Relaxed structures: Fm-3m LiF(100) on Pca21 Bi2MoO6(110)

12 cells of LiF(100) on 1 of Bi2MoO6(110), with [011] along [001]; the film is strained by +1.5% and −2.4% in the plane and +0.5% along its normal. The learned potential PET-MAD placed the film on the substrate, for up to three pairs of terminations. DFT then relaxed up to 6 Å on each side of the interface, with the rest of the substrate held and the rest of the film rigid, and the same atoms of each slab alone.

The interface (32 Bi, 108 F, 108 Li, 16 Mo and 96 O atoms), relaxed in r2SCAN+rVV10:
360
Lattice="5.4732 0 0 0 17.0845 0 0 0 51.84" pbc="T T F"
O 0.697 9.064 6.611
O 3.95 1.252 6.952
O 3.897 10.589 7.118
Bi 2.597 7.65 7.202
Bi 2.861 15.904 7.271
O 0.594 2.971 7.421
O 0.784 16.944 7.658
O 1.363 6.086 7.846
Mo 5.38 1.454 7.92
Mo 5.331 9.983 7.875
O 4.263 14.313 7.909
O 1.613 14.321 8
O 3.959 6.139 8.069
Bi 2.696 4.416 8.582
O 0.618 11.402 8.671
Bi 2.899 12.709 8.777
O 1.978 8.911 8.868
O 4.657 8.853 9.12
O 1.846 1.679 9.339
O 3.302 16.394 9.311
Bi 0.114 15.009 9.447
O 4.658 1.554 9.585
Bi 5.405 6.489 9.666
O 4.232 4.694 10.393
O 1.545 4.79 10.365
O 4.356 13.387 10.449
Mo 2.803 0.761 10.456
O 3.235 7.248 10.511
Mo 2.844 9.025 10.488
O 1.617 13.361 10.535
O 3.429 10.749 10.561
Bi 0.113 11.794 11.297
O 1.579 17.007 11.418
Bi 5.464 3.138 11.471
O 3.255 2.133 11.576
O 1.462 9.11 11.576
O 4.285 16.804 11.937
Bi 2.745 5.552 12.096
O 0.512 6.678 12.182
O 4.203 8.818 12.208
Bi 2.813 14.094 12.295
O 0.602 14.977 12.812
O 4.35 12.475 13.05
O 1.545 3.982 13.055
Mo 0.102 8.211 13.144
O 1.613 12.45 13.124
Mo 0.102 16.736 13.138
O 4.282 3.95 13.15
O 0.512 1.454 13.305
Bi 2.755 2.344 13.879
O 0.602 9.807 13.953
O 2.032 7.604 14.081
Bi 2.813 10.823 14.078
O 2.032 16.649 14.251
O 4.769 7.452 14.534
Bi 0.076 13.278 14.707
O 4.769 16.496 14.704
O 3.339 14.294 14.832
Bi 0.018 4.673 14.906
O 3.249 5.562 15.48
O 1.545 3.067 15.634
Mo 2.839 7.365 15.647
Mo 2.839 15.89 15.641
O 4.282 3.034 15.73
O 1.613 11.626 15.735
O 4.35 11.651 15.661
O 3.339 9.124 15.973
Bi 0.076 10.007 16.49
O 3.249 0.339 16.602
O 1.467 15.283 16.576
Bi 0.018 1.394 16.687
O 1.467 7.279 16.758
O 4.203 15.068 17.212
Bi 2.755 3.869 17.284
O 0.512 4.924 17.368
O 4.203 7.063 17.394
Bi 2.813 12.34 17.48
O 0.602 13.223 17.998
O 1.545 2.228 18.24
O 4.35 10.721 18.235
O 4.282 2.196 18.336
Mo 0.102 6.457 18.33
O 1.613 10.696 18.31
Mo 0.102 14.982 18.324
O 0.512 16.785 18.491
Bi 2.755 0.59 19.064
O 0.602 8.053 19.138
O 2.032 5.85 19.267
Bi 2.813 9.069 19.263
O 2.032 14.895 19.437
O 4.769 5.697 19.719
Bi 0.076 11.524 19.893
O 4.769 14.742 19.889
O 3.339 12.54 20.018
Bi 0.018 2.919 20.092
O 3.249 3.808 20.666
O 1.545 1.313 20.82
Mo 2.839 5.611 20.832
O 4.35 9.897 20.846
Mo 2.839 14.135 20.826
O 4.282 1.28 20.916
O 1.613 9.872 20.921
O 3.339 7.37 21.159
Bi 0.021 8.232 21.671
O 1.484 13.483 21.761
O 3.264 15.647 21.789
Bi 0.006 16.793 21.895
O 1.518 5.537 21.995
O 4.212 13.221 22.332
O 0.504 3.124 22.418
Bi 2.73 2.138 22.481
O 4.279 5.327 22.549
Bi 2.807 10.551 22.662
O 0.682 11.547 23.367
Mo 0.068 4.532 23.5
O 4.349 8.95 23.472
Mo 0.087 13.282 23.462
O 0.48 15.073 23.513
O 4.274 0.484 23.616
O 1.498 0.568 23.559
O 1.628 8.945 23.566
Bi 2.686 15.903 24.317
O 1.967 3.718 24.393
O 0.601 6.028 24.535
Bi 2.834 7.342 24.555
O 4.614 3.689 24.697
O 1.893 13.43 24.828
O 4.654 13.3 25.012
Bi 0.146 9.628 25.203
Bi 5.451 0.932 25.397
O 3.372 10.91 25.365
O 4.346 7.994 26.046
O 1.32 16.359 25.964
Mo 2.628 3.731 26.086
O 1.514 8.033 26.114
Mo 2.645 12.379 26.08
O 4.191 16.305 26.102
O 3.34 5.359 26.497
O 3.468 2.278 26.596
Bi 0.143 6.409 26.658
Bi 5.453 14.755 26.701
O 1.129 3.651 26.964
O 1.273 11.752 26.953
O 3.471 13.433 27.259
F 5.039 15.462 28.936
Li 0.948 2.718 28.991
Li 0.959 11.22 29.027
F 5.069 1.21 29.111
F 5.021 6.972 29.072
Li 3.625 16.921 29.095
F 2.304 1.224 29.197
Li 3.698 2.609 29.15
F 5.046 4.135 29.243
Li 3.631 5.477 29.248
F 2.248 6.902 29.195
Li 3.641 8.4 29.16
F 2.325 9.782 29.235
F 5.056 9.787 29.164
Li 3.587 13.914 29.219
F 2.249 15.42 29.217
F 2.356 4.074 29.302
Li 0.977 8.431 29.291
F 5.079 12.632 29.332
Li 0.984 16.947 29.266
Li 1.004 5.399 29.41
Li 3.697 11.193 29.367
F 2.298 12.557 29.451
Li 1.016 13.914 29.474
Li 2.311 1.247 31.173
Li 5.054 1.238 31.165
F 0.941 2.644 31.229
F 3.695 2.627 31.218
Li 2.328 4.023 31.236
Li 5.042 4.045 31.209
F 3.684 5.522 31.227
Li 2.316 6.933 31.226
F 0.932 8.335 31.222
F 3.682 8.338 31.203
Li 2.301 9.782 31.23
Li 5.061 9.773 31.227
F 3.69 14.065 31.248
Li 2.326 15.475 31.219
F 0.925 16.873 31.199
F 3.692 16.873 31.169
F 0.935 5.511 31.258
Li 5.032 6.933 31.267
F 0.935 11.164 31.313
F 3.696 11.164 31.293
Li 2.308 12.563 31.32
Li 5.055 12.59 31.271
F 0.927 14.071 31.304
Li 5.026 15.472 31.313
F 2.313 1.219 33.217
F 5.048 1.217 33.225
Li 0.939 2.641 33.214
Li 3.686 2.637 33.224
F 2.316 4.066 33.226
F 5.045 4.069 33.229
Li 0.943 5.488 33.235
Li 3.678 5.491 33.231
F 2.311 6.92 33.231
F 5.045 6.92 33.236
Li 0.943 8.341 33.246
Li 3.676 8.344 33.239
F 2.313 9.751 33.246
Li 0.936 11.173 33.25
Li 3.676 14.042 33.245
F 2.314 15.477 33.234
F 5.043 15.477 33.248
Li 0.946 16.898 33.232
Li 3.675 16.901 33.231
F 5.046 9.747 33.253
Li 3.686 11.173 33.258
F 2.315 12.616 33.257
F 5.045 12.619 33.256
Li 0.943 14.044 33.259
Li 2.311 1.223 35.235
Li 5.048 1.223 35.235
F 0.943 2.647 35.235
F 3.679 2.647 35.235
Li 2.311 4.07 35.235
Li 5.048 4.07 35.235
F 0.943 5.494 35.235
F 3.679 5.494 35.235
Li 2.311 6.918 35.235
Li 5.048 6.918 35.235
F 0.943 8.341 35.235
F 3.679 8.341 35.235
Li 2.311 9.765 35.235
Li 5.048 9.765 35.235
F 0.943 11.189 35.235
F 3.679 11.189 35.235
Li 2.311 12.612 35.235
Li 5.048 12.612 35.235
F 0.943 14.036 35.235
F 3.679 14.036 35.235
Li 2.311 15.46 35.235
Li 5.048 15.46 35.235
F 0.943 16.884 35.235
F 3.679 16.884 35.235
F 2.311 1.223 37.227
F 5.048 1.223 37.227
Li 0.943 2.647 37.227
Li 3.679 2.647 37.227
F 2.311 4.07 37.227
F 5.048 4.07 37.227
Li 0.943 5.494 37.227
Li 3.679 5.494 37.227
F 2.311 6.918 37.227
F 5.048 6.918 37.227
Li 0.943 8.341 37.227
Li 3.679 8.341 37.227
F 2.311 9.765 37.227
F 5.048 9.765 37.227
Li 0.943 11.189 37.227
Li 3.679 11.189 37.227
F 2.311 12.612 37.227
F 5.048 12.612 37.227
Li 0.943 14.036 37.227
Li 3.679 14.036 37.227
F 2.311 15.46 37.227
F 5.048 15.46 37.227
Li 0.943 16.884 37.227
Li 3.679 16.884 37.227
Li 2.311 1.223 39.22
Li 5.048 1.223 39.22
F 0.943 2.647 39.22
F 3.679 2.647 39.22
Li 2.311 4.07 39.22
Li 5.048 4.07 39.22
F 0.943 5.494 39.22
F 3.679 5.494 39.22
Li 2.311 6.918 39.22
Li 5.048 6.918 39.22
F 0.943 8.341 39.22
F 3.679 8.341 39.22
Li 2.311 9.765 39.22
Li 5.048 9.765 39.22
F 0.943 11.189 39.22
F 3.679 11.189 39.22
Li 2.311 12.612 39.22
Li 5.048 12.612 39.22
F 0.943 14.036 39.22
F 3.679 14.036 39.22
Li 2.311 15.46 39.22
Li 5.048 15.46 39.22
F 0.943 16.884 39.22
F 3.679 16.884 39.22
F 2.311 1.223 41.213
F 5.048 1.223 41.213
Li 0.943 2.647 41.213
Li 3.679 2.647 41.213
F 2.311 4.07 41.213
F 5.048 4.07 41.213
Li 0.943 5.494 41.213
Li 3.679 5.494 41.213
F 2.311 6.918 41.213
F 5.048 6.918 41.213
Li 0.943 8.341 41.213
Li 3.679 8.341 41.213
F 2.311 9.765 41.213
F 5.048 9.765 41.213
Li 0.943 11.189 41.213
Li 3.679 11.189 41.213
F 2.311 12.612 41.213
F 5.048 12.612 41.213
Li 0.943 14.036 41.213
Li 3.679 14.036 41.213
F 2.311 15.46 41.213
F 5.048 15.46 41.213
Li 0.943 16.884 41.213
Li 3.679 16.884 41.213
Li 2.316 1.224 43.217
Li 5.052 1.224 43.217
F 0.946 2.646 43.209
F 3.683 2.646 43.209
Li 2.316 4.072 43.217
Li 5.052 4.072 43.217
F 0.946 5.493 43.209
F 3.683 5.493 43.209
Li 2.316 6.919 43.217
Li 5.052 6.919 43.217
F 0.946 8.341 43.209
F 3.683 8.341 43.209
Li 2.316 9.767 43.217
Li 5.052 9.767 43.217
F 0.946 11.188 43.209
F 3.683 11.188 43.209
Li 2.316 12.614 43.217
Li 5.052 12.614 43.217
F 0.946 14.036 43.209
F 3.683 14.036 43.209
Li 2.316 15.461 43.217
Li 5.052 15.461 43.217
F 0.946 16.883 43.209
F 3.683 16.883 43.209
F 2.316 1.222 45.24
F 5.052 1.222 45.24
Li 0.946 2.644 45.157
Li 3.682 2.644 45.157
F 2.316 4.07 45.24
F 5.052 4.07 45.24
Li 0.946 5.492 45.157
Li 3.682 5.492 45.157
F 2.316 6.917 45.24
F 5.052 6.917 45.24
Li 0.946 8.339 45.157
Li 3.682 8.339 45.157
F 2.316 9.765 45.24
F 5.052 9.765 45.24
Li 0.946 11.187 45.157
Li 3.682 11.187 45.157
F 2.316 12.612 45.24
F 5.052 12.612 45.24
Li 0.946 14.034 45.157
Li 3.682 14.034 45.157
F 2.316 15.459 45.24
F 5.052 15.459 45.24
Li 0.946 16.882 45.157
Li 3.682 16.882 45.157

The strained slab of Fm-3m LiF(100) alone (108 F and 108 Li atoms), relaxed in r2SCAN+rVV10:
216
Lattice="5.4732 0 0 0 17.0845 0 0 0 30.24" pbc="T T F"
F 2.313 1.222 7.123
F 5.05 1.222 7.123
F 2.313 4.069 7.122
F 5.049 4.069 7.122
F 2.313 6.917 7.122
F 5.05 6.916 7.122
F 2.313 9.764 7.124
F 5.049 9.764 7.123
F 2.313 12.611 7.123
F 5.05 12.611 7.123
F 2.313 15.459 7.123
F 5.05 15.459 7.123
Li 0.944 2.644 7.182
Li 3.681 2.644 7.182
Li 0.944 5.492 7.179
Li 3.681 5.492 7.182
Li 0.944 8.339 7.182
Li 3.681 8.339 7.182
Li 0.944 11.187 7.183
Li 3.68 11.188 7.183
Li 0.944 14.034 7.182
Li 3.681 14.034 7.182
Li 0.946 16.881 7.183
Li 3.682 16.882 7.182
Li 2.312 1.222 9.128
Li 5.048 1.221 9.128
F 0.944 2.646 9.14
F 3.681 2.646 9.14
Li 2.311 4.069 9.127
Li 5.048 4.069 9.128
F 0.944 5.493 9.14
F 3.681 5.493 9.14
Li 2.311 6.915 9.129
Li 5.048 6.916 9.129
F 0.944 8.34 9.14
F 3.681 8.34 9.14
Li 2.311 9.762 9.125
Li 5.048 9.764 9.129
F 0.944 11.188 9.14
F 3.681 11.188 9.14
Li 2.312 12.612 9.13
Li 5.048 12.611 9.129
F 0.945 14.035 9.14
F 3.681 14.035 9.14
Li 2.312 15.459 9.128
Li 5.049 15.459 9.129
F 0.945 16.883 9.14
F 3.681 16.883 9.14
F 2.312 1.223 11.133
F 5.048 1.222 11.133
Li 0.942 2.646 11.133
Li 3.678 2.646 11.134
F 2.312 4.07 11.133
F 5.048 4.07 11.133
Li 0.942 5.493 11.134
Li 3.678 5.493 11.134
F 2.312 6.917 11.133
F 5.048 6.917 11.134
Li 0.942 8.34 11.134
Li 3.678 8.341 11.134
F 2.312 9.764 11.134
F 5.048 9.765 11.133
Li 0.943 11.187 11.133
Li 3.678 11.188 11.133
F 2.312 12.612 11.133
F 5.048 12.612 11.133
Li 0.942 14.035 11.134
Li 3.679 14.036 11.134
F 2.312 15.46 11.134
F 5.048 15.46 11.133
Li 0.942 16.883 11.133
Li 3.679 16.882 11.134
Li 2.311 1.223 13.129
Li 5.047 1.223 13.129
F 0.942 2.647 13.129
F 3.679 2.647 13.129
Li 2.311 4.07 13.129
Li 5.047 4.07 13.129
F 0.942 5.494 13.129
F 3.679 5.494 13.129
Li 2.311 6.918 13.129
Li 5.047 6.918 13.129
F 0.942 8.341 13.129
F 3.679 8.341 13.129
Li 2.311 9.765 13.129
Li 5.047 9.765 13.129
F 0.942 11.189 13.129
F 3.679 11.189 13.129
Li 2.311 12.613 13.129
Li 5.047 12.613 13.129
F 0.942 14.036 13.129
F 3.679 14.036 13.129
Li 2.311 15.46 13.129
Li 5.047 15.46 13.129
F 0.942 16.884 13.129
F 3.679 16.884 13.129
F 2.311 1.223 15.122
F 5.047 1.223 15.122
Li 0.942 2.647 15.122
Li 3.679 2.647 15.122
F 2.311 4.07 15.122
F 5.047 4.07 15.122
Li 0.942 5.494 15.122
Li 3.679 5.494 15.122
F 2.311 6.918 15.122
F 5.047 6.918 15.122
Li 0.942 8.341 15.122
Li 3.679 8.341 15.122
F 2.311 9.765 15.122
F 5.047 9.765 15.122
Li 0.942 11.189 15.122
Li 3.679 11.189 15.122
F 2.311 12.613 15.122
F 5.047 12.613 15.122
Li 0.942 14.036 15.122
Li 3.679 14.036 15.122
F 2.311 15.46 15.122
F 5.047 15.46 15.122
Li 0.942 16.884 15.122
Li 3.679 16.884 15.122
Li 2.311 1.223 17.114
Li 5.047 1.223 17.114
F 0.942 2.647 17.114
F 3.679 2.647 17.114
Li 2.311 4.07 17.114
Li 5.047 4.07 17.114
F 0.942 5.494 17.114
F 3.679 5.494 17.114
Li 2.311 6.918 17.114
Li 5.047 6.918 17.114
F 0.942 8.341 17.114
F 3.679 8.341 17.114
Li 2.311 9.765 17.114
Li 5.047 9.765 17.114
F 0.942 11.189 17.114
F 3.679 11.189 17.114
Li 2.311 12.613 17.114
Li 5.047 12.613 17.114
F 0.942 14.036 17.114
F 3.679 14.036 17.114
Li 2.311 15.46 17.114
Li 5.047 15.46 17.114
F 0.942 16.884 17.114
F 3.679 16.884 17.114
F 2.311 1.223 19.107
F 5.047 1.223 19.107
Li 0.942 2.647 19.107
Li 3.679 2.647 19.107
F 2.311 4.07 19.107
F 5.047 4.07 19.107
Li 0.942 5.494 19.107
Li 3.679 5.494 19.107
F 2.311 6.918 19.107
F 5.047 6.918 19.107
Li 0.942 8.341 19.107
Li 3.679 8.341 19.107
F 2.311 9.765 19.107
F 5.047 9.765 19.107
Li 0.942 11.189 19.107
Li 3.679 11.189 19.107
F 2.311 12.613 19.107
F 5.047 12.613 19.107
Li 0.942 14.036 19.107
Li 3.679 14.036 19.107
F 2.311 15.46 19.107
F 5.047 15.46 19.107
Li 0.942 16.884 19.107
Li 3.679 16.884 19.107
Li 2.315 1.225 21.111
Li 5.052 1.225 21.111
F 0.945 2.646 21.103
F 3.682 2.646 21.103
Li 2.315 4.072 21.111
Li 5.052 4.072 21.111
F 0.945 5.494 21.103
F 3.682 5.494 21.103
Li 2.315 6.919 21.111
Li 5.052 6.919 21.111
F 0.945 8.341 21.103
F 3.682 8.341 21.103
Li 2.315 9.767 21.111
Li 5.052 9.767 21.111
F 0.945 11.188 21.103
F 3.682 11.188 21.103
Li 2.315 12.614 21.111
Li 5.052 12.614 21.111
F 0.945 14.036 21.103
F 3.682 14.036 21.103
Li 2.315 15.462 21.111
Li 5.052 15.462 21.111
F 0.945 16.883 21.103
F 3.682 16.883 21.103
F 2.315 1.223 23.134
F 5.052 1.223 23.134
Li 0.945 2.645 23.051
Li 3.682 2.645 23.051
F 2.315 4.07 23.134
F 5.052 4.07 23.134
Li 0.945 5.492 23.051
Li 3.682 5.492 23.051
F 2.315 6.917 23.134
F 5.052 6.917 23.134
Li 0.945 8.34 23.051
Li 3.682 8.34 23.051
F 2.315 9.765 23.134
F 5.052 9.765 23.134
Li 0.945 11.187 23.051
Li 3.682 11.187 23.051
F 2.315 12.612 23.134
F 5.052 12.612 23.134
Li 0.945 14.034 23.051
Li 3.682 14.034 23.051
F 2.315 15.46 23.134
F 5.052 15.46 23.134
Li 0.945 16.882 23.051
Li 3.682 16.882 23.051

The interface (32 Bi, 108 F, 108 Li, 16 Mo and 96 O atoms), relaxed in r2SCAN+rVV10:
360
Lattice="5.4732 0 0 0 17.0845 0 0 0 51.84" pbc="T T F"
O 1.805 2.873 6.504
O 1.333 10.657 6.776
O 4.07 1.402 7.012
Bi 0.335 16.858 7.112
Bi 0.067 8.243 7.308
O 3.534 12.231 7.422
Mo 2.729 2.27 7.802
O 3.454 9.214 7.834
Mo 2.614 10.861 7.927
O 1.478 6.676 7.968
O 1.589 15.297 8.016
O 4.325 6.662 8.07
O 4.453 15.603 8.076
O 1.447 1.08 8.541
O 3.134 3.727 8.744
Bi 0.144 13.782 8.745
Bi 0.145 5.052 8.85
O 0.622 8.838 9.286
O 1.664 11.3 9.427
Bi 2.816 7.371 9.486
O 4.088 1.37 9.63
O 4.311 10.909 9.688
Bi 2.829 15.921 9.732
O 0.536 16.68 10.448
O 0.656 3.071 10.464
O 1.565 5.706 10.476
O 1.555 14.162 10.501
O 4.313 14.228 10.454
Mo 0.053 1.351 10.63
O 4.324 5.653 10.572
Mo 0.134 10.173 10.573
Bi 2.773 4.098 11.317
Bi 2.791 12.569 11.536
O 2.004 9.34 11.559
O 0.561 11.595 11.634
O 2.045 1.321 11.72
O 4.746 9.188 11.784
O 4.786 1.287 12.239
Bi 0.076 15.032 12.169
O 3.339 16.048 12.294
Bi 0.018 6.427 12.368
O 3.249 7.316 12.941
Mo 2.839 0.559 13.102
O 1.545 4.821 13.096
Mo 2.839 9.119 13.108
O 4.35 13.405 13.122
O 4.282 4.788 13.192
O 1.613 13.38 13.197
O 3.339 10.878 13.434
Bi 0.076 11.761 13.952
O 1.467 17.037 14.038
O 3.249 2.093 14.064
Bi 0.018 3.148 14.148
O 1.467 9.033 14.22
Bi 2.755 5.623 14.745
O 4.203 16.822 14.674
O 0.512 6.678 14.83
O 4.203 8.818 14.855
Bi 2.813 14.094 14.942
O 0.602 14.977 15.459
O 1.545 3.982 15.702
O 4.35 12.475 15.697
O 4.282 3.95 15.798
Mo 0.102 8.211 15.791
O 1.613 12.45 15.771
Mo 0.102 16.736 15.785
O 0.512 1.454 15.952
Bi 2.755 2.344 16.526
O 0.602 9.807 16.6
O 2.032 7.604 16.728
Bi 2.813 10.823 16.725
O 2.032 16.649 16.898
O 4.769 7.452 17.181
Bi 0.076 13.278 17.354
O 4.769 16.496 17.351
O 3.339 14.294 17.479
Bi 0.018 4.673 17.553
O 3.249 5.562 18.127
O 1.545 3.067 18.282
Mo 2.839 7.365 18.294
O 4.35 11.651 18.308
Mo 2.839 15.89 18.288
O 4.282 3.034 18.377
O 1.613 11.626 18.382
O 3.339 9.124 18.62
Bi 0.076 10.007 19.137
O 3.249 0.339 19.25
O 1.467 15.283 19.224
Bi 0.018 1.394 19.334
O 1.467 7.279 19.405
Bi 2.755 3.869 19.931
O 4.203 15.068 19.859
O 0.512 4.924 20.015
O 4.203 7.063 20.041
Bi 2.813 12.34 20.128
O 0.602 13.223 20.645
O 1.545 2.228 20.887
O 4.35 10.721 20.883
O 4.282 2.196 20.983
Mo 0.102 6.457 20.977
O 1.613 10.696 20.957
Mo 0.102 14.982 20.971
O 0.512 16.785 21.138
Bi 2.72 0.578 21.705
O 0.664 8.006 21.785
Bi 2.813 9.13 21.923
O 1.954 5.629 22.029
O 4.74 5.671 22.332
O 1.988 14.899 22.277
Bi 0.055 11.558 22.549
O 3.285 12.504 22.457
O 4.731 14.763 22.51
Bi 0.032 2.87 22.766
O 1.588 1.304 23.521
Mo 2.902 5.641 23.519
Mo 2.881 13.953 23.492
O 4.311 1.262 23.644
O 3.413 3.873 23.622
O 3.304 7.446 23.577
O 1.59 9.932 23.624
O 4.312 9.993 23.606
Bi 5.47 8.233 24.362
O 1.643 13.241 24.481
O 4.498 12.848 24.584
Bi 0.048 16.71 24.643
O 3.376 15.337 24.696
O 1.693 5.751 24.829
O 4.441 5.882 25.167
Bi 2.844 1.956 25.258
O 0.588 3.278 25.311
Bi 2.787 10.398 25.387
O 4.134 8.748 26.044
O 1.572 0.306 26.103
O 1.481 8.711 26.11
O 4.215 0.329 26.199
Mo 5.359 4.68 26.179
Mo 5.334 13.118 26.174
O 0.513 14.8 26.443
Bi 2.766 7.171 26.686
O 0.896 11.801 26.674
Bi 2.832 15.83 26.756
O 4.091 3.974 27.134
O 3.937 12.983 27.198
O 0.879 5.579 27.324
F 2.459 7.86 28.927
Li 3.812 12.202 29.117
Li 3.82 3.605 29.159
Li 1.032 9.326 29.225
F 2.461 10.693 29.249
F 2.428 16.457 29.206
Li 1.041 0.797 29.335
F 2.445 2.178 29.307
Li 0.984 6.283 29.307
F 5.147 7.808 29.306
Li 3.859 9.345 29.347
F 5.18 10.709 29.31
Li 1.094 12.11 29.262
F 5.144 16.387 29.347
Li 3.851 0.819 29.403
F 5.196 2.173 29.373
F 2.431 13.637 29.392
F 5.228 13.574 29.447
Li 1.086 3.599 29.465
F 2.469 5.038 29.459
Li 3.877 14.9 29.535
Li 1.027 14.964 29.458
F 5.152 4.964 29.568
Li 3.87 6.327 29.569
F 1.083 0.739 31.346
Li 2.458 2.179 31.349
Li 5.202 7.87 31.326
F 1.095 9.264 31.281
F 3.798 9.263 31.301
Li 2.454 10.721 31.278
Li 5.181 10.729 31.288
F 1.091 12.109 31.348
Li 2.443 13.527 31.347
F 3.804 0.737 31.355
Li 5.17 2.188 31.358
F 1.09 3.571 31.414
F 3.804 3.569 31.438
Li 2.451 4.992 31.388
Li 5.176 4.968 31.435
F 1.091 6.47 31.362
F 3.796 6.481 31.413
F 3.812 12.124 31.357
Li 5.194 13.504 31.373
F 1.085 15.011 31.381
F 3.807 14.999 31.393
Li 2.438 16.423 31.411
Li 5.184 16.423 31.37
Li 2.428 7.87 31.461
F 2.447 10.696 33.347
F 5.185 10.699 33.34
Li 1.085 12.119 33.348
Li 3.811 12.122 33.341
Li 1.075 0.749 33.369
Li 3.815 0.747 33.374
F 2.444 2.153 33.38
F 5.185 2.156 33.374
Li 1.084 3.576 33.379
Li 3.807 3.577 33.374
F 2.443 5.024 33.378
F 5.185 5.021 33.378
Li 1.073 6.441 33.367
Li 3.818 6.444 33.38
F 2.443 7.878 33.374
F 5.186 7.877 33.354
Li 1.073 9.302 33.357
Li 3.821 9.299 33.355
F 5.187 13.548 33.356
F 2.445 13.551 33.359
Li 1.077 14.976 33.364
Li 3.815 14.974 33.366
F 2.446 16.408 33.37
F 5.183 16.408 33.365
F 1.079 0.743 35.359
F 3.815 0.743 35.359
Li 2.447 2.166 35.359
Li 5.184 2.166 35.359
F 1.079 3.59 35.359
F 3.815 3.59 35.359
Li 2.447 5.014 35.359
Li 5.184 5.014 35.359
F 1.079 6.438 35.359
F 3.815 6.438 35.359
Li 2.447 7.861 35.359
Li 5.184 7.861 35.359
F 1.079 9.285 35.359
F 3.815 9.285 35.359
Li 2.447 10.709 35.359
Li 5.184 10.709 35.359
F 1.079 12.132 35.359
F 3.815 12.132 35.359
Li 2.447 13.556 35.359
Li 5.184 13.556 35.359
F 1.079 14.98 35.359
F 3.815 14.98 35.359
Li 2.447 16.404 35.359
Li 5.184 16.404 35.359
Li 1.079 0.743 37.352
Li 3.815 0.743 37.352
F 2.447 2.166 37.352
F 5.184 2.166 37.352
Li 1.079 3.59 37.352
Li 3.815 3.59 37.352
F 2.447 5.014 37.352
F 5.184 5.014 37.352
Li 1.079 6.438 37.352
Li 3.815 6.438 37.352
F 2.447 7.861 37.352
F 5.184 7.861 37.352
Li 1.079 9.285 37.352
Li 3.815 9.285 37.352
F 2.447 10.709 37.352
F 5.184 10.709 37.352
Li 1.079 12.132 37.352
Li 3.815 12.132 37.352
F 2.447 13.556 37.352
F 5.184 13.556 37.352
Li 1.079 14.98 37.352
Li 3.815 14.98 37.352
F 2.447 16.404 37.352
F 5.184 16.404 37.352
F 1.079 0.743 39.345
F 3.815 0.743 39.345
Li 2.447 2.166 39.345
Li 5.184 2.166 39.345
F 1.079 3.59 39.345
F 3.815 3.59 39.345
Li 2.447 5.014 39.345
Li 5.184 5.014 39.345
F 1.079 6.438 39.345
F 3.815 6.438 39.345
Li 2.447 7.861 39.345
Li 5.184 7.861 39.345
F 1.079 9.285 39.345
F 3.815 9.285 39.345
Li 2.447 10.709 39.345
Li 5.184 10.709 39.345
F 1.079 12.132 39.345
F 3.815 12.132 39.345
Li 2.447 13.556 39.345
Li 5.184 13.556 39.345
F 1.079 14.98 39.345
F 3.815 14.98 39.345
Li 2.447 16.404 39.345
Li 5.184 16.404 39.345
Li 1.079 0.743 41.338
Li 3.815 0.743 41.338
F 2.447 2.166 41.338
F 5.184 2.166 41.338
Li 1.079 3.59 41.338
Li 3.815 3.59 41.338
F 2.447 5.014 41.338
F 5.184 5.014 41.338
Li 1.079 6.438 41.338
Li 3.815 6.438 41.338
F 2.447 7.861 41.338
F 5.184 7.861 41.338
Li 1.079 9.285 41.338
Li 3.815 9.285 41.338
F 2.447 10.709 41.338
F 5.184 10.709 41.338
Li 1.079 12.132 41.338
Li 3.815 12.132 41.338
F 2.447 13.556 41.338
F 5.184 13.556 41.338
Li 1.079 14.98 41.338
Li 3.815 14.98 41.338
F 2.447 16.404 41.338
F 5.184 16.404 41.338
F 1.082 0.742 43.333
F 3.818 0.742 43.333
Li 2.452 2.168 43.342
Li 5.188 2.168 43.342
F 1.082 3.59 43.333
F 3.818 3.59 43.333
Li 2.452 5.015 43.342
Li 5.188 5.015 43.342
F 1.082 6.437 43.333
F 3.818 6.437 43.333
Li 2.452 7.863 43.342
Li 5.188 7.863 43.342
F 1.082 9.284 43.333
F 3.818 9.284 43.333
Li 2.452 10.71 43.342
Li 5.188 10.71 43.342
F 1.082 12.132 43.333
F 3.818 12.132 43.333
Li 2.452 13.558 43.342
Li 5.188 13.558 43.342
F 1.082 14.979 43.333
F 3.818 14.979 43.333
Li 2.452 16.405 43.342
Li 5.188 16.405 43.342
Li 1.081 0.741 45.282
Li 3.818 0.741 45.282
Li 1.081 3.588 45.282
Li 3.818 3.588 45.282
Li 1.081 6.436 45.282
Li 3.818 6.436 45.282
Li 1.081 9.283 45.282
Li 3.818 9.283 45.282
Li 1.081 12.13 45.282
Li 3.818 12.13 45.282
Li 1.081 14.978 45.282
Li 3.818 14.978 45.282
F 2.451 2.166 45.365
F 5.188 2.166 45.365
F 2.451 5.013 45.365
F 5.188 5.013 45.365
F 2.451 7.861 45.365
F 5.188 7.861 45.365
F 2.451 10.708 45.365
F 5.188 10.708 45.365
F 2.451 13.556 45.365
F 5.188 13.556 45.365
F 2.451 16.403 45.365
F 5.188 16.403 45.365
